Relaxed point defects in Cd4Mg3S7 (P63)

Each is one defect in a periodic cell, named by the atoms that it adds and removes. Nearby atoms may have rearranged, and its site needn't be the most stable one. Unless it was free, the lattice is the bulk crystal's, which may come from another functional.

One S vacancy (Cd16Mg12S27, charge +2), relaxed in r2SCAN:
55
Lattice="5.4239 -9.3945 0 -5.4239 -9.3945 0 0 0 -13.2908" pbc="T T T"
S 0.712 -8.533 -10.866
S -2.353 -5.74 -10.874
S 1.587 -4.583 -10.867
S -0.725 -16.467 -10.782
S -2.967 -9.849 -10.789
S -0.049 -12.505 -10.75
Mg -1.558 -14.298 -10.034
Mg -0.7 -10.28 -9.943
Cd -3.81 -7.641 -9.927
Cd -0.082 -6.272 -9.907
Mg 1.908 -13.407 -9.762
Cd 2.9 -8.391 -9.755
Cd 1.363 -2.397 -9.747
S -1.639 -14.272 -7.588
S 2.333 -13.061 -7.461
S -0.705 -10.241 -7.521
S 3.032 -8.927 -7.355
S -3.826 -7.546 -7.411
S 0.006 -6.272 -7.389
S 0.79 -2.306 -7.351
Cd -0.766 -16.463 -6.608
Cd -0.045 -12.523 -6.601
Cd 3.84 -11.207 -6.576
Cd -3.041 -9.821 -6.594
Mg 0.721 -8.487 -6.605
Mg -2.279 -5.831 -6.606
Mg 1.556 -4.535 -6.618
S 0.673 -8.555 -4.186
S -2.332 -5.734 -4.188
S 1.64 -4.552 -4.194
S -0.781 -16.459 -4.085
S -0.025 -12.531 -4.071
S -3.022 -9.851 -4.072
S 3.829 -11.225 -4.015
Mg 2.256 -13.014 -3.366
Cd 3.036 -8.863 -3.377
Cd 0.848 -2.309 -3.371
Mg -1.541 -14.284 -3.303
Mg -0.752 -10.321 -3.317
Cd -3.842 -7.58 -3.322
Cd -0.013 -6.271 -3.307
S -1.64 -14.268 -0.86
S 2.291 -13.101 -0.895
S -0.687 -10.227 -0.874
S 3.021 -8.882 -0.786
S -3.822 -7.556 -0.774
S -0.006 -6.259 -0.754
S 0.832 -2.313 -0.779
Cd 3.849 -11.191 -0.745
Cd -0.759 -16.492 -0.062
Cd -3.049 -9.836 -0.07
Cd -0.025 -12.505 -0.035
Mg 0.742 -8.461 -0.04
Mg -2.288 -5.824 -0.043
Mg 1.527 -4.521 -0.04

One S vacancy (Cd16Mg12S27, charge -2), relaxed in r2SCAN:
55
Lattice="5.4239 -9.3945 0 -5.4239 -9.3945 0 0 0 -13.2908" pbc="T T T"
Cd -0.863 -16.538 -13.276
Cd -0.019 -12.555 -13.287
Cd -3.139 -9.934 -13.28
Mg 0.781 -8.498 -13.226
Mg 1.438 -4.41 -13.219
Cd 3.251 -11.269 -12.584
S -2.246 -5.65 -10.858
S -2.866 -9.751 -10.758
S 1.003 -8.582 -10.791
S 1.533 -4.295 -10.768
S -0.84 -16.505 -10.732
S -0.072 -12.551 -10.718
Mg 2.347 -12.794 -10.258
Cd 3.717 -9.603 -10.096
Cd -3.837 -7.51 -10.063
Mg -1.647 -14.292 -9.991
Mg -0.615 -10.237 -10.027
Cd 0.138 -6.309 -10.036
Cd 0.508 -1.854 -9.911
S 2.412 -12.994 -7.712
S -1.596 -14.301 -7.518
S -0.665 -10.219 -7.545
S 3.051 -8.966 -7.499
S -3.78 -7.54 -7.46
S 0.051 -6.252 -7.423
S 0.907 -2.321 -7.304
Cd 0.076 -12.525 -6.75
Mg -2.26 -5.753 -6.768
Cd -0.768 -16.58 -6.71
Cd 3.936 -11.186 -6.67
Mg 0.812 -8.475 -6.692
Cd -3.013 -9.828 -6.613
Mg 1.589 -4.516 -6.604
S -2.328 -5.732 -4.295
S -0.032 -12.537 -4.158
S 0.69 -8.558 -4.226
S -0.813 -16.489 -4.126
S 3.804 -11.253 -4.121
S 1.607 -4.503 -4.141
S -3.055 -9.866 -4.038
Mg 2.264 -13.005 -3.388
Mg -1.552 -14.296 -3.306
Mg -0.756 -10.321 -3.323
Cd 3.053 -8.963 -3.291
Cd -3.852 -7.549 -3.314
Cd -0.018 -6.28 -3.286
Cd 0.723 -2.272 -3.161
S 2.228 -13.177 -0.997
S -1.731 -14.272 -0.858
S -0.724 -10.235 -0.874
S 3.015 -8.999 -0.774
S -3.87 -7.585 -0.764
S -0.018 -6.277 -0.722
S 0.547 -2.26 -0.637
Mg -2.338 -5.82 -0.014

One S vacancy (Cd16Mg12S27, charge +1, atomic moments summing to 0.3 μB), relaxed in r2SCAN:
55
Lattice="5.4239 -9.3945 0 -5.4239 -9.3945 0 0 0 -13.2908" pbc="T T T"
Cd -0.753 -16.482 -13.28
Cd -0.033 -12.506 -13.287
Mg 0.747 -8.481 -13.271
Mg 1.532 -4.523 -13.276
S 0.795 -8.606 -10.822
S -2.278 -5.684 -10.84
S 1.568 -4.455 -10.827
S -0.811 -16.504 -10.732
S -0.01 -12.529 -10.721
S -3.033 -9.826 -10.744
Mg -1.586 -14.29 -9.982
Mg -0.749 -10.302 -9.961
Cd 3.173 -9.074 -9.954
Cd -3.839 -7.539 -9.972
Mg 2.159 -13.125 -9.855
Cd 0.05 -6.314 -9.939
Cd 0.769 -2.203 -9.925
S -1.643 -14.271 -7.54
S 2.343 -13.041 -7.469
S -0.711 -10.242 -7.525
S 3.036 -8.959 -7.408
S -3.829 -7.54 -7.426
S 0 -6.271 -7.396
S 0.762 -2.3 -7.393
Cd -0.789 -16.5 -6.658
Cd -3.068 -9.836 -6.65
Mg 0.744 -8.486 -6.657
Mg 1.534 -4.512 -6.651
Cd -0.031 -12.522 -6.623
Mg -2.288 -5.819 -6.637
Cd 3.845 -11.193 -6.537
S 0.681 -8.556 -4.213
S -2.33 -5.725 -4.197
S 1.633 -4.54 -4.206
S -0.786 -16.464 -4.106
S -0.014 -12.53 -4.071
S -3.022 -9.849 -4.101
S 3.828 -11.228 -3.977
Cd 3.038 -8.869 -3.362
Cd 0.844 -2.297 -3.352
Mg -1.544 -14.286 -3.316
Mg 2.264 -13.01 -3.334
Mg -0.752 -10.316 -3.328
Cd -3.844 -7.577 -3.331
Cd -0.008 -6.275 -3.309
S -1.641 -14.27 -0.864
S 2.304 -13.085 -0.862
S -0.692 -10.226 -0.878
S 3.026 -8.874 -0.777
S -3.816 -7.537 -0.774
S 0.842 -2.31 -0.764
S 0.008 -6.272 -0.745
Cd 3.861 -11.177 -0.544
Cd -3.046 -9.818 -0.006
Mg -2.271 -5.815 -0.001

One S vacancy (Cd16Mg12S27, charge -1, atomic moments summing to 0.5 μB), relaxed in r2SCAN:
55
Lattice="5.4239 -9.3945 0 -5.4239 -9.3945 0 0 0 -13.2908" pbc="T T T"
Cd -0.835 -16.506 -13.268
Cd -3.114 -9.865 -13.283
Mg 0.772 -8.493 -13.243
Mg 1.473 -4.44 -13.242
Cd 3.614 -11.203 -12.704
S 0.928 -8.618 -10.799
S -2.236 -5.658 -10.849
S 1.547 -4.337 -10.791
S -0.853 -16.551 -10.718
S -0.028 -12.551 -10.727
S -2.967 -9.781 -10.741
Cd 3.483 -9.569 -10.2
Mg 2.323 -12.885 -10.122
Mg -1.62 -14.305 -9.986
Mg -0.696 -10.274 -10.001
Cd -3.843 -7.498 -10.024
Cd 0.138 -6.318 -9.996
Cd 0.458 -1.968 -10.007
S 2.395 -13.017 -7.644
S 3.06 -9.001 -7.582
S -1.611 -14.292 -7.521
S -0.685 -10.244 -7.532
S -3.795 -7.532 -7.437
S 0.04 -6.265 -7.407
S 0.837 -2.307 -7.403
Cd -0.799 -16.585 -6.73
Cd 0.056 -12.538 -6.688
Mg 0.819 -8.498 -6.721
Mg -2.265 -5.771 -6.701
Cd 3.902 -11.187 -6.626
Cd -3.05 -9.846 -6.646
Mg 1.562 -4.491 -6.636
S 0.706 -8.564 -4.248
S -2.334 -5.711 -4.231
S 1.603 -4.482 -4.168
S -0.825 -16.497 -4.146
S -0.003 -12.542 -4.102
S 3.809 -11.238 -4.089
S -3.055 -9.869 -4.069
Mg -1.558 -14.299 -3.335
Mg 2.29 -12.98 -3.299
Mg -0.756 -10.315 -3.34
Cd 3.051 -8.947 -3.278
Cd -3.864 -7.563 -3.341
Cd 0 -6.286 -3.318
Cd 0.734 -2.263 -3.189
S -1.696 -14.258 -0.876
S 2.327 -13.05 -0.861
S -0.726 -10.223 -0.883
S -3.857 -7.535 -0.779
S 3.032 -8.975 -0.749
S 0 -6.272 -0.742
S 0.599 -2.254 -0.634
Cd -0.015 -12.529 -0.01
Mg -2.307 -5.797 -0.013

One interstitial S atom (Cd16Mg12S29, charge -2), loosely relaxed in r2SCAN:
57
Lattice="5.4239 -9.3945 0 -5.4239 -9.3945 0 0 0 -13.2908" pbc="T T T"
Cd -0.709 -16.45 -13.268
Cd -0.078 -12.442 -13.275
Mg 1.536 -4.569 -13.267
Cd 3.835 -11.2 -13.124
S 0.689 -8.566 -10.915
S -2.339 -5.718 -10.915
S -3.023 -9.867 -10.813
S 1.649 -4.515 -10.831
S -0.818 -16.484 -10.723
S 0.008 -12.546 -10.715
S 3.818 -11.234 -10.587
Mg -0.753 -10.32 -9.985
Cd -3.834 -7.584 -9.994
Cd -0.017 -6.28 -9.986
Mg -1.535 -14.29 -9.932
Mg 2.3 -13.031 -9.892
Cd 3.003 -8.908 -9.888
Cd 0.826 -2.266 -9.91
S -0.678 -10.309 -7.581
S -1.628 -14.269 -7.505
S 2.391 -13.2 -7.457
S -3.931 -7.561 -7.501
S 0.052 -6.205 -7.486
S 2.897 -8.95 -7.355
S 0.807 -2.255 -7.376
Cd -0.854 -16.561 -6.659
Mg 1.533 -4.475 -6.666
Cd 0.071 -12.543 -6.642
Cd 3.812 -11.234 -6.626
Cd -3.034 -9.806 -6.451
Mg 0.587 -8.447 -6.405
Mg -2.241 -6.006 -6.394
S -1.526 -8.059 -5.139
S 1.628 -4.726 -4.231
S -0.589 -16.367 -4.117
S -0.146 -12.358 -4.093
S 3.844 -11.212 -4.073
S 1.207 -8.689 -3.958
S -2.416 -5.295 -3.979
S -3.362 -10.19 -3.847
Mg -0.886 -10.027 -3.544
Cd -3.606 -7.578 -3.468
Mg -1.521 -14.243 -3.364
Cd -0.097 -6.471 -3.442
Mg 2.109 -12.651 -3.212
Cd 3.521 -8.884 -3.176
Cd 0.612 -2.672 -3.197
S -0.721 -10.193 -0.981
S -1.635 -14.257 -0.891
S 2.276 -12.965 -0.773
S -3.803 -7.546 -0.831
S -0.008 -6.274 -0.799
S 3.124 -8.915 -0.639
S 0.737 -2.387 -0.642
Cd -3.08 -9.872 -0.106
Mg 0.767 -8.481 -0.091
Mg -2.302 -5.775 -0.09

One interstitial S atom (Cd16Mg12S29, charge -1, atomic moments summing to 0.7 μB), loosely relaxed in r2SCAN:
57
Lattice="5.4239 -9.3945 0 -5.4239 -9.3945 0 0 0 -13.2908" pbc="T T T"
Cd -0.073 -12.452 -13.274
Mg 1.529 -4.534 -13.27
Cd -0.737 -16.452 -13.243
Cd 3.822 -11.2 -13.155
S 0.695 -8.572 -10.897
S -2.34 -5.734 -10.876
S -3.023 -9.871 -10.785
S 1.657 -4.516 -10.837
S -0.78 -16.492 -10.695
S 0.014 -12.554 -10.72
S 3.82 -11.246 -10.619
Mg -0.747 -10.337 -9.999
Cd -0.004 -6.274 -10.003
Mg -1.527 -14.295 -9.938
Mg 2.301 -13.03 -9.9
Cd 3.028 -8.919 -9.924
Cd -3.808 -7.599 -9.932
Cd 0.816 -2.28 -9.924
S -0.667 -10.336 -7.589
S -1.607 -14.296 -7.505
S 2.398 -13.22 -7.464
S 0.08 -6.232 -7.489
S 2.973 -8.964 -7.384
S -3.829 -7.599 -7.398
S 0.807 -2.29 -7.384
Cd -0.8 -16.566 -6.663
Cd 3.816 -11.261 -6.656
Mg 1.557 -4.496 -6.673
Cd 0.082 -12.574 -6.645
Mg 0.664 -8.485 -6.562
Cd -3 -9.887 -6.497
Mg -2.168 -5.994 -6.42
S -1.328 -8.139 -5.05
S 1.592 -4.616 -4.223
S -0.65 -16.34 -4.115
S -0.163 -12.365 -4.097
S 3.726 -11.189 -4.09
S 1.114 -8.603 -4.042
S -2.436 -5.372 -4.02
S -3.399 -10.08 -3.917
Mg -0.917 -10.088 -3.483
Cd -3.682 -7.549 -3.398
Cd -0.084 -6.329 -3.35
Mg -1.568 -14.214 -3.34
Mg 2.076 -12.722 -3.214
Cd 3.476 -8.856 -3.188
Cd 0.54 -2.547 -3.228
S -0.729 -10.189 -0.972
S -1.648 -14.257 -0.882
S 2.277 -12.989 -0.79
S -3.821 -7.541 -0.8
S -0.022 -6.26 -0.766
S 3.088 -8.907 -0.675
S 0.736 -2.355 -0.683
Cd -3.085 -9.859 -0.064
Mg 0.748 -8.475 -0.06
Mg -2.32 -5.778 -0.038

One interstitial Mg atom (Cd16Mg13S28, charge +2), relaxed in r2SCAN:
57
Lattice="5.4239 -9.3945 0 -5.4239 -9.3945 0 0 0 -13.2908" pbc="T T T"
Mg 0.732 -8.475 -13.278
Mg -2.291 -5.789 -13.277
Mg 1.555 -4.513 -13.276
Cd -0.791 -16.499 -13.225
Cd 3.844 -11.216 -13.224
Cd -3.048 -9.852 -13.227
S 0.001 -12.527 -10.81
S 0.736 -8.531 -10.831
S -2.346 -5.767 -10.829
S 1.597 -4.487 -10.827
S -0.805 -16.469 -10.666
S 3.817 -11.242 -10.665
S -3.013 -9.86 -10.668
Mg -0.697 -10.322 -10.052
Mg -1.558 -14.234 -10.048
Mg 2.262 -13.02 -10.05
Cd -0.007 -6.262 -9.966
Cd 3.07 -8.936 -9.937
Cd -3.858 -7.593 -9.936
Cd 0.782 -2.263 -9.936
S -1.747 -14.059 -7.589
S 2.216 -13.273 -7.591
S -0.455 -10.228 -7.594
S -0.002 -6.253 -7.391
S 3.182 -8.952 -7.308
S -3.929 -7.69 -7.302
S 0.738 -2.155 -7.306
Cd -0.885 -16.207 -6.83
Cd 3.63 -11.443 -6.823
Cd -2.744 -9.928 -6.821
Cd 0.009 -12.516 -6.585
Mg 0.866 -8.409 -6.625
Mg -2.308 -5.941 -6.624
Mg 1.433 -4.427 -6.625
Mg -5.418 -9.388 -5.451
S -0.744 -16.652 -4.216
S 3.953 -11.096 -4.213
S -3.196 -9.816 -4.211
S 0.622 -8.564 -4.202
S -2.306 -5.65 -4.201
S 1.68 -4.575 -4.201
S 0.004 -12.529 -4.057
Mg -1.485 -14.366 -3.343
Mg 2.344 -12.892 -3.341
Mg -0.842 -10.321 -3.34
Cd -0.002 -6.264 -3.262
Cd 2.907 -8.912 -3.2
Cd -3.751 -7.451 -3.198
Cd 0.85 -2.419 -3.203
S -1.626 -14.308 -0.914
S 2.367 -13.041 -0.913
S -0.729 -10.221 -0.913
S 3.03 -8.934 -0.711
S -3.832 -7.554 -0.711
S 0 -6.255 -0.732
S 0.802 -2.299 -0.714
Cd 0.005 -12.523 -0.078

One interstitial Mg atom (Cd16Mg13S28, charge +1, atomic moments summing to 0.5 μB), loosely relaxed in r2SCAN:
57
Lattice="5.4239 -9.3945 0 -5.4239 -9.3945 0 0 0 -13.2908" pbc="T T T"
Mg 0.727 -8.471 -13.282
Mg -2.293 -5.785 -13.281
Mg 1.55 -4.515 -13.285
Cd -0.796 -16.493 -13.204
Cd 3.841 -11.209 -13.214
Cd -3.056 -9.848 -13.216
S 0.002 -12.526 -10.835
S 0.749 -8.529 -10.84
S -2.338 -5.773 -10.837
S 1.593 -4.491 -10.842
S 3.813 -11.249 -10.656
S -3.006 -9.867 -10.659
S -0.802 -16.458 -10.648
Mg -0.682 -10.321 -10.053
Mg -1.564 -14.217 -10.045
Mg 2.254 -13.031 -10.048
Cd -0.002 -6.267 -9.954
Cd 3.078 -8.937 -9.893
Cd -3.85 -7.594 -9.898
Cd 0.783 -2.273 -9.899
S -1.804 -13.958 -7.612
S 2.144 -13.374 -7.617
S -0.345 -10.211 -7.623
S -0.005 -6.25 -7.379
S 3.234 -8.93 -7.281
S -3.926 -7.741 -7.283
S 0.686 -2.138 -7.288
Cd -0.867 -16.11 -6.841
Cd 3.54 -11.49 -6.828
Cd -2.678 -9.996 -6.846
Cd -0.001 -12.501 -6.576
Mg 0.921 -8.389 -6.615
Mg -2.323 -5.984 -6.612
Mg 1.397 -4.395 -6.613
Mg -5.417 -9.389 -5.561
S -0.738 -16.655 -4.218
S 3.954 -11.094 -4.209
S -3.199 -9.823 -4.219
S 0.629 -8.575 -4.198
S -2.305 -5.651 -4.193
S 1.686 -4.578 -4.196
S 0.006 -12.529 -4.04
Mg -1.476 -14.389 -3.357
Mg 2.362 -12.875 -3.355
Mg -0.866 -10.318 -3.354
Cd 0.003 -6.273 -3.279
Cd 2.931 -8.916 -3.195
Cd -3.76 -7.472 -3.197
Cd 0.848 -2.406 -3.202
S -1.632 -14.309 -0.924
S 2.369 -13.038 -0.922
S -0.736 -10.212 -0.921
S 3.023 -8.925 -0.691
S -3.836 -7.546 -0.694
S -0.005 -6.255 -0.738
S 0.798 -2.301 -0.698
Cd 0.003 -12.519 -0.102

One interstitial Cd atom (Cd17Mg12S28, charge +1, atomic moments summing to 0.6 μB), relaxed in r2SCAN:
57
Lattice="5.4239 -9.3945 0 -5.4239 -9.3945 0 0 0 -13.2908" pbc="T T T"
Cd 3.905 -11.126 -13.259
Cd -3.013 -9.933 -13.264
Mg -2.246 -5.83 -13.266
Mg 1.472 -4.499 -13.286
Cd -0.842 -16.566 -13.222
Cd 0 -12.442 -13.237
S 0.698 -8.553 -10.885
S -2.337 -5.716 -10.854
S 1.629 -4.523 -10.865
S -0.789 -16.473 -10.721
S 0.008 -12.531 -10.725
S 3.83 -11.217 -10.738
S -3.017 -9.865 -10.74
Mg -1.549 -14.275 -9.98
Mg 2.309 -12.971 -9.981
Mg -0.735 -10.308 -9.99
Cd 3.044 -8.921 -9.98
Cd -3.829 -7.585 -9.978
Cd -0.002 -6.278 -9.984
Cd 0.789 -2.286 -9.996
S -0.673 -10.229 -7.558
S -1.639 -14.256 -7.539
S 2.342 -13.057 -7.54
S 0.795 -2.306 -7.461
S 3.017 -8.911 -7.444
S -3.825 -7.559 -7.427
S -0.009 -6.267 -7.44
Cd -0.791 -16.501 -6.714
Cd 0.009 -12.514 -6.691
Cd 3.854 -11.184 -6.73
Cd -3.043 -9.871 -6.749
Mg 0.749 -8.462 -6.683
Mg -2.29 -5.805 -6.701
Mg 1.514 -4.504 -6.724
S 1.519 -4.513 -4.274
S 3.869 -11.136 -4.169
S -2.98 -9.966 -4.181
S 0.687 -8.553 -4.238
S -2.339 -5.718 -4.243
S -0.8 -16.451 -4.142
S 0.014 -12.544 -4.115
Mg -1.698 -14.233 -3.462
Cd -3.783 -7.747 -3.504
Mg 2.399 -12.87 -3.45
Mg -0.712 -10.33 -3.364
Cd 3.041 -8.879 -3.373
Cd -0.037 -6.299 -3.343
Cd 0.766 -2.279 -3.341
Cd 0.734 -14.805 -2.064
S -1.673 -14.248 -0.897
S 2.393 -13.022 -0.9
S -0.68 -10.224 -0.924
S 3.016 -8.92 -0.823
S -3.812 -7.615 -0.782
S 0 -6.27 -0.791
S 0.801 -2.306 -0.803
Mg 0.755 -8.468 -0.023

S in place of one Mg atom (Cd16Mg11S29, charge +2), loosely relaxed in r2SCAN:
56
Lattice="5.4239 -9.3945 0 -5.4239 -9.3945 0 0 0 -13.2908" pbc="T T T"
Cd -0.83 -16.54 -13.262
Cd 0.117 -12.435 -13.237
Cd 3.679 -11.237 -13.22
Cd -2.877 -9.739 -13.201
S 1.546 -4.374 -13.2
S 1.58 -4.355 -11.098
S 0.709 -8.545 -10.872
S -2.401 -5.691 -10.872
S -0.837 -16.477 -10.738
S 0.021 -12.474 -10.711
S 3.797 -11.203 -10.717
S -3.007 -9.807 -10.704
Mg -1.44 -14.265 -10.013
Cd -0.185 -6.396 -9.96
Mg 2.293 -12.962 -9.908
Mg -0.733 -10.287 -9.915
Cd 3.029 -8.903 -9.891
Cd -3.891 -7.533 -9.918
Cd 0.717 -2.059 -9.892
S -1.667 -14.253 -7.601
S 2.326 -13.061 -7.486
S -0.711 -10.221 -7.492
S -0.002 -6.245 -7.456
S 3.032 -8.931 -7.371
S -3.848 -7.562 -7.391
S 0.79 -2.318 -7.4
Cd -0.807 -16.469 -6.651
Cd -0.022 -12.525 -6.652
Mg -2.305 -5.815 -6.653
Mg 1.539 -4.52 -6.656
Cd 3.833 -11.213 -6.604
Cd -3.068 -9.851 -6.616
Mg 0.748 -8.461 -6.648
S 0.697 -8.564 -4.208
S -2.348 -5.753 -4.213
S 1.629 -4.602 -4.2
S -0.81 -16.46 -4.093
S -0.006 -12.545 -4.091
S 3.846 -11.245 -4.036
S -3.042 -9.897 -4.047
Cd 0.806 -2.364 -3.498
Mg 2.288 -13.006 -3.375
Mg -0.737 -10.333 -3.369
Cd 3.061 -8.921 -3.372
Cd -3.87 -7.596 -3.371
Mg -1.538 -14.276 -3.333
Cd -0.05 -6.314 -3.317
S 2.358 -13.109 -0.916
S -0.652 -10.237 -0.913
S -1.526 -14.184 -0.817
S 3.056 -8.968 -0.805
S -3.921 -7.646 -0.803
S -0.157 -6.357 -0.774
S 0.925 -2.536 -0.583
Mg 0.791 -8.485 -0.024
Mg -2.416 -5.881 -0.019

S in place of one Mg atom (Cd16Mg11S29, charge +4), loosely relaxed in r2SCAN:
56
Lattice="5.4239 -9.3945 0 -5.4239 -9.3945 0 0 0 -13.2908" pbc="T T T"
Mg 0.965 -8.494 -13.254
S 1.566 -4.468 -13.278
Cd 0.074 -12.279 -13.176
Cd 3.622 -11.3 -13.237
Cd -2.796 -9.64 -13.16
Mg -2.406 -5.736 -13.221
Cd -0.629 -16.857 -13.135
S 1.575 -4.522 -11.238
S 0.711 -8.587 -10.866
S 3.774 -11.249 -10.752
S -2.374 -5.729 -10.833
S -0.813 -16.555 -10.702
S 0.013 -12.516 -10.715
S -3.006 -9.855 -10.712
Mg -1.407 -14.331 -10.032
Mg 2.294 -12.999 -9.875
Mg -0.737 -10.334 -9.885
Cd -3.863 -7.579 -9.859
Cd -0.227 -6.517 -9.856
Cd 0.67 -2.031 -9.902
Cd 3.019 -8.965 -9.842
S -1.659 -14.269 -7.638
S 2.299 -13.073 -7.466
S -0.704 -10.227 -7.476
S -3.843 -7.559 -7.353
S -0.012 -6.264 -7.397
S 0.779 -2.305 -7.435
S 3.034 -8.93 -7.344
Mg 1.547 -4.506 -6.756
Cd -0.806 -16.469 -6.655
Cd -0.047 -12.534 -6.648
Cd 3.812 -11.228 -6.639
Cd -3.061 -9.853 -6.641
Mg 0.754 -8.481 -6.624
Mg -2.317 -5.805 -6.626
S 1.636 -4.501 -4.3
S 0.71 -8.534 -4.164
S -2.345 -5.715 -4.166
S -0.807 -16.417 -4.072
S -0.045 -12.522 -4.063
S 3.798 -11.232 -4.063
S -3.036 -9.852 -4.06
Cd 0.762 -2.27 -3.695
Cd 0.004 -6.231 -3.606
Mg -1.589 -14.246 -3.46
Mg 2.249 -12.972 -3.399
Mg -0.751 -10.303 -3.388
Cd 3.096 -8.901 -3.441
Cd -3.871 -7.576 -3.424
S 2.211 -13.11 -0.934
S -0.605 -10.109 -0.929
S 3.144 -9.007 -0.859
S -3.762 -7.546 -0.839
S -1.976 -14.247 -0.683
S 0.269 -5.977 -0.698
S 0.911 -2.705 -0.673

S in place of one Mg atom (Cd16Mg11S29, charge -2), relaxed in r2SCAN:
56
Lattice="5.4239 -9.3945 0 -5.4239 -9.3945 0 0 0 -13.2908" pbc="T T T"
Cd 0.124 -12.412 -13.253
Cd -0.793 -16.595 -13.245
S 2.719 -4.752 -12.561
S 0.643 -8.569 -10.888
S -2.427 -5.737 -10.904
S 3.782 -11.191 -10.81
S -3.01 -9.872 -10.799
S -0.76 -16.582 -10.702
S 0.065 -12.51 -10.716
Mg -1.628 -14.292 -10.323
Mg 2.334 -12.975 -9.988
Mg -0.763 -10.347 -9.993
Cd 2.989 -8.924 -9.986
Cd -3.833 -7.631 -9.956
Cd 0.705 -2.137 -9.96
Cd -0.188 -6.385 -9.934
S 1.421 -4.51 -9.903
S -1.492 -14.292 -7.649
S 2.363 -13.039 -7.534
S -0.703 -10.269 -7.536
S 2.98 -8.907 -7.424
S -3.847 -7.554 -7.404
S 0.758 -2.146 -7.363
S -0.125 -6.37 -7.334
Mg 1.527 -4.502 -7.231
Cd -0.818 -16.482 -6.655
Cd 0.001 -12.565 -6.635
Cd 3.82 -11.163 -6.612
Cd -3.023 -9.81 -6.591
Mg 0.713 -8.512 -6.616
Mg -2.355 -5.795 -6.62
S 1.549 -4.503 -4.49
S 0.657 -8.555 -4.194
S -2.428 -5.694 -4.202
S -0.857 -16.446 -4.097
S -0.081 -12.532 -4.067
S 3.761 -11.212 -4.084
S -3.06 -9.833 -4.062
Mg -1.744 -14.252 -3.401
Mg 2.23 -12.957 -3.322
Mg -0.787 -10.299 -3.305
Cd 3.016 -8.909 -3.315
Cd -3.903 -7.558 -3.289
Cd -0.029 -6.19 -3.346
Cd 0.76 -2.35 -3.347
S -1.352 -14.278 -0.92
S 2.386 -13.031 -0.901
S -0.684 -10.209 -0.878
S -0.073 -6.253 -0.872
S 0.827 -2.356 -0.859
S 2.977 -8.92 -0.776
S -3.834 -7.574 -0.762
Cd 3.974 -11.185 -0.11
Cd -3.112 -9.936 -0.106
Mg 0.696 -8.341 -0.064
Mg -2.267 -5.818 -0.088

S in place of one Mg atom (Cd16Mg11S29, charge +1, atomic moments summing to 0.7 μB), relaxed in r2SCAN:
56
Lattice="5.4239 -9.3945 0 -5.4239 -9.3945 0 0 0 -13.2908" pbc="T T T"
Cd -0.812 -16.565 -13.284
Cd 3.704 -11.256 -13.223
Cd -2.859 -9.762 -13.222
S 1.486 -4.159 -13.027
S 0.684 -8.516 -10.867
S -2.401 -5.673 -10.891
S 1.522 -4.278 -10.903
S -0.85 -16.453 -10.74
S 0 -12.473 -10.741
S 3.772 -11.188 -10.699
S -3.012 -9.781 -10.699
Mg -1.5 -14.232 -10.031
Cd -0.134 -6.293 -10.012
Mg 2.267 -12.956 -9.934
Mg -0.74 -10.278 -9.938
Cd 3.009 -8.882 -9.924
Cd -3.891 -7.506 -9.947
Cd 0.693 -1.995 -9.842
S -1.675 -14.253 -7.598
S 2.327 -13.06 -7.504
S -0.716 -10.226 -7.507
S -0.001 -6.241 -7.471
S 3.023 -8.935 -7.394
S -3.839 -7.557 -7.41
S 0.785 -2.295 -7.351
Cd -0.806 -16.479 -6.683
Cd -0.02 -12.527 -6.662
Mg 0.742 -8.46 -6.669
Mg -2.299 -5.812 -6.667
Cd 3.816 -11.207 -6.592
Cd -3.057 -9.835 -6.596
Mg 1.53 -4.516 -6.642
S 0.696 -8.591 -4.236
S -2.338 -5.762 -4.232
S 1.633 -4.601 -4.194
S -0.8 -16.512 -4.14
S 0.007 -12.559 -4.114
S 3.851 -11.258 -4.028
S -3.034 -9.903 -4.031
Mg -1.51 -14.322 -3.357
Mg 2.294 -13.026 -3.362
Cd 3.049 -8.932 -3.351
Cd 0.812 -2.371 -3.447
Mg -0.727 -10.355 -3.348
Cd -3.864 -7.589 -3.346
Cd -0.039 -6.341 -3.295
S -1.463 -14.332 -0.936
S 2.39 -13.131 -0.918
S -0.63 -10.322 -0.901
S 3.053 -8.997 -0.796
S -3.88 -7.648 -0.794
S -0.119 -6.444 -0.805
S 0.859 -2.34 -0.493
Mg -2.333 -5.902 -0.051
Cd 0.074 -12.593 -0.008
Mg 0.777 -8.527 -0.034

S in place of one Mg atom (Cd16Mg11S29, charge +3, atomic moments summing to 0.7 μB), loosely relaxed in r2SCAN:
56
Lattice="5.4239 -9.3945 0 -5.4239 -9.3945 0 0 0 -13.2908" pbc="T T T"
Mg -2.411 -5.837 -13.281
Cd -0.779 -16.733 -13.165
Cd 0.072 -12.368 -13.184
Cd 3.615 -11.284 -13.22
Cd -2.883 -9.711 -13.199
S 1.664 -4.354 -13.209
S 1.709 -4.389 -11.101
S 0.76 -8.553 -10.874
S -2.343 -5.684 -10.864
S -0.787 -16.49 -10.699
S 0.064 -12.469 -10.692
S 3.846 -11.214 -10.74
S -2.966 -9.797 -10.71
Mg -1.371 -14.27 -9.982
Cd -0.118 -6.393 -9.976
Mg 2.343 -12.959 -9.897
Mg -0.7 -10.277 -9.905
Cd 3.07 -8.927 -9.869
Cd -3.825 -7.528 -9.894
Cd 0.768 -2.06 -9.914
S -1.65 -14.254 -7.585
S 2.322 -13.06 -7.481
S -0.692 -10.224 -7.487
S 0.008 -6.245 -7.474
S 3.049 -8.921 -7.36
S -3.84 -7.547 -7.377
S 0.801 -2.308 -7.42
Cd -3.049 -9.836 -6.65
Mg 0.76 -8.454 -6.669
Mg -2.287 -5.807 -6.669
Mg 1.541 -4.517 -6.704
Cd -0.794 -16.465 -6.635
Cd -0.018 -12.522 -6.636
Cd 3.833 -11.214 -6.638
S 0.682 -8.567 -4.227
S -2.372 -5.741 -4.223
S 1.578 -4.577 -4.243
S -0.842 -16.434 -4.06
S -0.055 -12.556 -4.061
S 3.796 -11.248 -4.061
S -3.055 -9.869 -4.073
Cd 0.765 -2.312 -3.667
Mg -1.622 -14.259 -3.4
Mg 2.25 -13.007 -3.391
Mg -0.762 -10.326 -3.395
Cd 3.046 -8.923 -3.42
Cd -3.894 -7.581 -3.405
Cd -0.067 -6.311 -3.416
S 2.253 -13.124 -0.925
S -0.669 -10.216 -0.938
S 3.071 -9.007 -0.845
S -3.892 -7.598 -0.826
S -0.143 -6.415 -0.843
S -1.827 -14.166 -0.661
S 1.017 -2.572 -0.604
Mg 0.831 -8.536 -0.011
